Relaxed point defects in SeFRb2Cs (Pna21)

Each is one defect in a periodic cell, named by the atoms that it adds and removes. Nearby atoms may have rearranged, and its site needn't be the most stable one. Unless it was free, the lattice is the bulk crystal's, which may come from another functional.

Rb in place of one F atom (Cs12F11Rb25Se12, charge +2), loosely relaxed in r2SCAN:
60
Lattice="-7.9681 -7.79 0 0 -7.79 10.9188 -7.9681 7.79 10.9188" pbc="T T T"
Cs -1.709 -1.767 0.446
Se -7.607 -7.788 2.745
Se -3.723 -4.031 2.685
Rb -7.593 -4.381 2.901
Rb -1.598 -1.687 4.999
Rb -5.366 -2.275 5.122
F -3.708 -0.002 5.419
F -7.734 -3.807 5.522
Cs -2.313 -5.647 5.773
Cs -10.101 -5.456 5.84
Cs -6.231 1.657 5.943
Cs -6.29 -6.356 5.991
Rb -7.745 -11.191 7.945
Se -12.334 -3.871 8.105
Rb -11.76 -0.54 8.137
Rb -4.105 -0.266 8.082
Rb -3.864 -8.513 8.189
Se -4.322 -4.028 8.234
Rb -7.721 -3.384 8.227
Se -8.278 -0.036 8.256
Se -8.476 -7.892 8.53
Rb -10.427 -10.11 10.204
Rb -10.445 -5.368 10.305
Rb -2.305 -5.817 10.441
Rb -6.382 1.582 10.52
Rb -10.333 2.191 10.51
Rb -6.257 -6.206 10.553
F -3.989 -7.786 10.902
F -8.033 -4.117 10.934
F -12.009 -0.018 10.872
F -4.1 -0.02 10.859
F -8.023 3.724 10.892
Cs -9.756 -1.745 11.212
Cs -13.666 -2.365 11.33
Cs -5.684 -9.95 11.36
Cs -5.853 -2.282 11.399
Cs -9.632 -7.891 12.503
Se -10.937 -11.245 13.359
Se -11.522 -4.191 13.575
Rb -8.266 3.209 13.605
Rb -12.701 -7.273 13.722
Rb -3.565 -7.004 13.654
Rb -8.096 -4.345 13.702
Se -7.904 -0.152 13.701
Rb -11.987 0.394 13.65
Se -6.846 -7.721 13.904
Rb -13.517 -2.461 15.75
Rb -5.362 -2.492 15.896
Rb -9.312 -9.321 16.074
Rb -9.598 -1.693 16.112
F -15.85 -3.896 16.245
F -11.841 -7.96 16.267
F -7.851 -3.791 16.385
F -11.957 -0.261 16.378
Cs -10.255 -5.54 16.832
Cs -14.289 -6.329 16.853
Rb -7.787 -3.333 19.121
Se -12.446 -4.079 19.186
Se -8.407 0.053 19.256
Rb -14.2 -6.328 21.499

Rb in place of one F atom (Cs12F11Rb25Se12, charge +1, atomic moments summing to 0.4 μB), relaxed in r2SCAN:
60
Lattice="-7.9681 -7.79 0 0 -7.79 10.9188 -7.9681 7.79 10.9188" pbc="T T T"
Cs -1.699 -1.77 0.45
Se -7.607 -7.84 2.751
Rb -7.957 -4.411 2.754
Se -3.523 -3.97 2.821
Rb -5.431 -2.318 5.1
Rb -1.611 -1.669 5.082
F -7.82 -3.824 5.439
F -3.774 -0.018 5.42
Cs -2.225 -5.615 5.843
Cs -6.322 -6.327 5.915
Cs -10.206 -5.442 5.868
Cs -6.195 1.691 5.954
Rb -7.384 -10.871 8.045
Rb -4.202 -0.356 8.097
Rb -3.777 -8.502 8.174
Se -4.507 -4.132 8.156
Se -12.368 -3.832 8.154
Rb -7.851 -3.473 8.188
Rb -11.714 -0.477 8.19
Se -8.191 -0.058 8.311
Se -8.617 -7.741 8.443
Rb -2.501 -2.519 10.096
Rb -2.173 -5.891 10.246
Rb -10.525 -5.375 10.337
Rb -6.255 -6.205 10.511
Rb -6.332 1.613 10.643
Rb -10.246 2.157 10.647
F -3.972 -7.757 10.884
F -8.09 -4.139 10.918
F -11.99 0.032 10.929
F -4.091 -0.034 10.854
F -7.995 3.738 10.953
Cs -13.692 -2.289 11.261
Cs -5.936 -2.245 11.292
Cs -9.777 -1.758 11.289
Cs -5.542 -10.036 11.507
Cs -9.473 -8.067 12.246
Se -11.589 -4.232 13.544
Se -3.322 -3.385 13.508
Rb -3.651 -6.96 13.632
Rb -12.564 -7.488 13.716
Rb -8.071 -4.4 13.672
Se -7.873 -0.082 13.705
Rb -12.015 0.507 13.672
Rb -8.087 3.312 13.687
Se -6.845 -7.692 13.986
Rb -13.469 -2.42 15.687
Rb -9.37 -9.319 16.042
Rb -5.538 -2.357 16.078
Rb -9.588 -1.691 16.09
F -11.846 -7.939 16.353
F -15.782 -3.813 16.363
F -7.899 -3.826 16.357
F -11.935 -0.23 16.374
Cs -10.19 -5.605 16.713
Cs -14.222 -6.234 16.854
Rb -7.934 -3.533 19.136
Se -8.294 -0.168 19.131
Se -12.147 -4.064 19.17
Rb -14.229 -6.275 21.379

Rb in place of one Se atom (Cs12F12Rb25Se11, charge +1), loosely relaxed in r2SCAN:
60
Lattice="-7.9681 -7.79 0 0 -7.79 10.9188 -7.9681 7.79 10.9188" pbc="T T T"
Rb -8.084 -7.726 2.753
Se -3.58 -3.82 2.836
Rb -5.631 -2.217 5.067
F -3.967 -0.054 5.429
F -7.861 -11.602 5.498
F -7.901 -3.741 5.484
Rb -2.011 -1.976 5.632
Cs -10.229 -5.482 5.819
Cs -6.302 1.6 5.783
Cs -2.126 -5.654 5.866
Cs -6.039 -5.932 5.975
Rb -7.737 -11.06 8.208
Rb -3.92 -8.188 8.153
Se -8.303 -7.655 8.166
Se -12.318 -4.037 8.162
Se -4.134 -3.693 8.181
Rb -7.744 -3.37 8.216
Rb -11.875 -0.628 8.187
Rb -3.989 -0.195 8.201
Se -8.354 0.004 8.218
Rb -10.312 -5.507 10.543
Rb -2.348 -5.485 10.505
Rb -10.206 2.095 10.491
Rb -6.386 -6.231 10.606
Rb -6.412 1.551 10.604
F -7.997 -11.743 10.872
F -4.066 -7.681 10.87
F -7.986 -4.016 10.915
F -11.998 0.044 10.89
F -4.082 0.154 10.937
F -7.993 3.763 10.882
Cs -9.785 -9.408 11.062
Cs -13.548 -2.416 11.168
Cs -5.689 -2.267 11.305
Cs -9.664 -1.713 11.297
Cs -5.71 -10.052 11.357
Rb -8.211 -11.513 13.649
Rb -4.264 -7.303 13.632
Rb -8.126 -4.512 13.64
Se -3.645 -3.906 13.63
Rb -11.593 0.52 13.633
Se -7.693 -7.904 13.667
Rb -12.103 -7.294 13.665
Se -11.549 -3.906 13.677
Se -7.714 0.004 13.686
Rb -8.093 3.421 13.668
Rb -5.617 -2.327 15.944
Rb -9.581 -1.679 16.042
Rb -9.635 -9.363 16.148
Rb -13.401 -2.429 16.158
F -7.917 -3.845 16.315
F -11.888 -0.106 16.327
F -11.947 -7.912 16.39
Cs -14.237 -6.205 16.754
Cs -10.27 -5.54 16.781
Rb -7.778 -3.457 19.057
Se -12.194 -3.862 19.193
Se -8.289 -0.037 19.183
Rb -14.129 -6.022 21.228
Cs -9.992 -2.005 21.753

Rb in place of one Se atom (Cs12F12Rb25Se11, charge +3), relaxed in r2SCAN:
60
Lattice="-7.9681 -7.79 0 0 -7.79 10.9188 -7.9681 7.79 10.9188" pbc="T T T"
Cs -1.935 -1.872 0.113
Se -3.43 -3.608 2.894
Rb -5.641 -2.162 5.078
F -3.972 -0.023 5.417
F -7.883 -11.587 5.53
F -7.881 -3.747 5.468
Rb -1.947 -1.873 5.547
Cs -10.228 -5.5 5.768
Cs -6.416 1.561 5.791
Cs -6.054 -5.841 5.983
Cs -2.149 -5.572 6.052
Se -8.153 -7.787 8.025
Se -12.411 -4.076 8.084
Rb -11.949 -0.67 8.097
Rb -3.892 -8.115 8.206
Se -4.173 -3.739 8.174
Rb -7.755 -3.281 8.209
Rb -3.962 -0.29 8.166
Se -8.573 0.025 8.235
Rb -7.902 -11.169 8.311
Rb -10.318 -5.58 10.311
Rb -6.46 1.456 10.518
Rb -10.251 2.111 10.452
Rb -6.436 -6.219 10.59
Rb -2.404 -5.451 10.597
Cs -13.688 -2.478 10.727
F -4.066 -7.656 10.89
F -8.105 -4.025 10.888
F -4.078 0.132 10.892
F -8.037 3.721 10.896
F -7.956 -11.86 10.971
Cs -9.794 -9.426 11.097
Cs -9.79 -1.741 11.289
Cs -5.706 -10.015 11.359
Cs -5.705 -2.338 11.366
F -12.27 0.09 11.481
Se -7.774 -7.9 13.627
Rb -4.322 -7.261 13.643
Rb -12.076 -7.243 13.619
Rb -8.449 -4.537 13.597
Se -3.518 -3.943 13.609
Rb -8.158 -11.525 13.671
Se -7.624 -0.091 13.682
Rb -10.797 1 13.678
Rb -7.757 3.361 13.684
Se -12.057 -3.659 13.763
Rb -13.598 -0.674 13.777
Rb -5.659 -2.44 15.826
Rb -9.67 -1.68 16.026
F -12.061 -0.049 15.994
Rb -9.694 -9.404 16.087
F -8.065 -3.881 16.24
F -12.018 -7.969 16.339
Cs -14.296 -6.297 16.73
Rb -13.494 -2.45 16.702
Cs -10.395 -5.583 16.755
Rb -8.021 -3.55 18.986
Se -12.116 -3.803 19.339
Se -8.267 -0.053 19.266
Rb -14.104 -5.989 21.186

Rb in place of one Se atom (Cs12F12Rb25Se11, charge +2, atomic moments summing to 0.3 μB), relaxed in r2SCAN:
60
Lattice="-7.9681 -7.79 0 0 -7.79 10.9188 -7.9681 7.79 10.9188" pbc="T T T"
Se -3.282 -3.484 2.926
Rb -1.35 -0.547 3.53
Rb -5.653 -2.127 5.037
F -3.701 -0.09 5.229
F -7.861 -3.746 5.416
F -7.852 -11.508 5.492
Cs -6.214 1.675 5.716
Cs -2.002 -5.761 5.789
Cs -6.099 -5.965 5.857
Cs -10.23 -5.388 5.886
Rb -2.191 -2.261 6.198
Se -8.334 -7.762 7.997
Rb -3.897 -8.139 8.102
Rb -7.499 -11.119 8.219
Se -4.334 -3.886 8.223
Rb -7.791 -3.336 8.196
Rb -11.771 -0.62 8.204
Rb -4.177 -0.139 8.199
Se -8.195 0.052 8.191
Se -12.341 -3.997 8.251
Rb -6.403 -6.198 10.386
Rb -10.092 2.121 10.429
Rb -2.319 -5.516 10.49
Rb -10.324 -5.495 10.573
Rb -6.332 1.609 10.685
F -4.078 -7.68 10.837
F -7.935 -11.798 10.854
F -8.005 -4.007 10.891
F -11.955 0.141 10.931
F -4.043 0.12 10.91
F -7.937 3.814 10.897
Cs -9.759 -9.45 10.992
Cs -13.58 -2.28 11.196
Cs -5.694 -2.278 11.339
Cs -9.653 -1.677 11.34
Cs -5.638 -10.095 11.378
Rb -4.549 -7.176 13.504
Rb -8.242 -11.675 13.601
Se -7.828 -7.94 13.604
Rb -8.172 -4.508 13.604
Rb -11.713 0.795 13.602
Rb -11.968 -7.346 13.658
Se -3.623 -3.964 13.661
Se -11.648 -3.914 13.677
Se -7.692 0.037 13.734
Rb -7.876 3.394 13.671
Rb -5.621 -2.27 15.904
Rb -9.605 -1.722 15.966
Rb -9.582 -9.358 16.126
Rb -13.39 -2.377 16.136
F -11.889 -0.068 16.235
F -7.88 -3.853 16.282
F -11.888 -7.921 16.408
Cs -14.132 -6.163 16.726
Cs -10.208 -5.557 16.769
Rb -7.735 -3.459 19.032
Se -8.241 -0.01 19.118
Se -12.107 -3.826 19.217
Rb -14.185 -6.12 21.256
Cs -9.889 -1.907 21.677

Rb in place of one Se atom (Cs12F12Rb25Se11, charge +4, atomic moments summing to 0.6 μB), relaxed in r2SCAN:
60
Lattice="-7.9681 -7.79 0 0 -7.79 10.9188 -7.9681 7.79 10.9188" pbc="T T T"
Cs -1.929 -1.874 0.105
Se -3.414 -3.571 2.894
Rb -5.642 -2.158 5.106
F -3.965 -0.018 5.414
F -7.877 -11.587 5.534
F -7.882 -3.758 5.468
Rb -1.934 -1.861 5.561
Cs -10.222 -5.51 5.767
Cs -6.415 1.57 5.772
Cs -6.064 -5.851 6.003
Cs -2.147 -5.565 6.048
Se -12.418 -4.081 8.05
Se -8.194 -7.763 8.066
Rb -11.945 -0.676 8.086
Rb -3.903 -8.116 8.2
Se -4.171 -3.739 8.189
Rb -7.768 -3.292 8.212
Rb -4.005 -0.284 8.167
Se -8.555 0.018 8.229
Rb -7.886 -11.174 8.309
Rb -10.335 -5.572 10.322
Rb -10.243 2.107 10.447
Rb -6.453 1.467 10.524
Rb -6.416 -6.186 10.599
Rb -2.382 -5.473 10.581
Cs -13.675 -2.487 10.728
F -4.064 -7.655 10.888
F -8.109 -4.018 10.892
F -4.083 0.121 10.895
F -8.033 3.725 10.896
F -7.958 -11.855 10.97
Cs -9.803 -9.436 11.083
Cs -5.708 -10.005 11.338
Cs -9.797 -1.737 11.293
Cs -5.73 -2.32 11.368
F -12.264 0.094 11.488
Se -7.76 -7.915 13.627
Rb -4.294 -7.302 13.638
Rb -12.082 -7.231 13.617
Rb -8.475 -4.539 13.595
Se -3.51 -3.943 13.616
Rb -8.117 -11.535 13.671
Se -7.63 -0.09 13.681
Rb -10.798 1.019 13.679
Rb -7.74 3.367 13.682
Se -12.032 -3.67 13.752
Rb -13.595 -0.68 13.774
Rb -5.692 -2.42 15.824
Rb -9.688 -1.692 16.016
F -12.069 -0.041 15.997
Rb -9.695 -9.409 16.091
F -8.072 -3.887 16.235
F -12.02 -7.974 16.331
Cs -14.301 -6.308 16.732
Rb -13.467 -2.48 16.683
Cs -10.407 -5.58 16.763
Rb -8.03 -3.56 18.984
Se -8.287 -0.046 19.272
Se -12.117 -3.802 19.35
Rb -14.093 -5.985 21.195
